Computed properties of Ta7Au6 (R-3m)

Ta7Au6 was built from Ta7Cu6 (R-3m; itself a constructed crystal) by replacing Cu by Au.

We optimised the atoms and lattice with plane-wave r2SCAN in VASP, keeping the symmetry. For comparison we relaxed it with PBEsol (VASP), the machine-learned potential PET-OMAD-S and N12 (VASP).

Computing times, on virtual CPUs of a shared Intel Xeon server
Method | k-points | One run
r2SCAN (VASP) | 7×7×7 | not given
r2SCAN (GPAW) | 7×7×7 | 13 min on 8 CPUs
PBEsol (VASP) | 7×7×7 | not given
N12 (VASP) | 7×7×7 | not given
PET-OMAD-S | n/a | under 1 s on 1 CPU
One run is the wall time to compute the 13-atom cell from scratch, at fixed geometry with those k-points, plus any analysis of its bands, orbitals and charges, which differs between methods.

A machine-learned potential finds that this structure, once disturbed, distorts and gains at least 14 meV per atom. N12 is a nonseparable gradient functional of the Minnesota family, fitted to molecules and solids. The density of states is a broadened average over interpolated bands, and can be 20% or more from the value at the Fermi level itself.

The crystal is trigonal (R-3m). Its primitive cell in POSCAR format:
Ta7Au6
1.0
-5.3189 0 0
2.6595 4.6063 0
0 -3.0709 -9.4467
Au Ta
6 7
Direct
0.5858 0.6746 0.7635
0.4142 0.3254 0.2365
0.0889 0.1777 0.7635
0.9111 0.8223 0.2365
0.0889 0.6746 0.7635
0.9111 0.3254 0.2365
0 0 0
0.8363 0.6727 0.509
0.1637 0.3273 0.491
0.6519 0.3038 0.9556
0.3481 0.6962 0.0444
0.5448 0.0896 0.6344
0.4552 0.9104 0.3656

Property | r2SCAN | PBEsol | PET-OMAD-S | N12
Formation energy (eV/atom) | 0.150 | 0.111 | 0.077 | 0.210
Volume per atom (Å³) | 17.80 | 17.44 | 17.38 | 17.53
Bulk modulus (GPa) | n/a | n/a | 214 | n/a
Density of states within 0.4 eV of E_F (states/eV per atom) | 0.76 | 0.81 | n/a | 0.82

It has no band gap in r2SCAN, and the states at the Fermi level are mainly Ta d and Au d.

At 0 K, PET-OMAD-S finds it unstable, with imaginary vibration at the zone centre (down to 41i cm⁻¹). In r2SCAN it is unstable against its elements.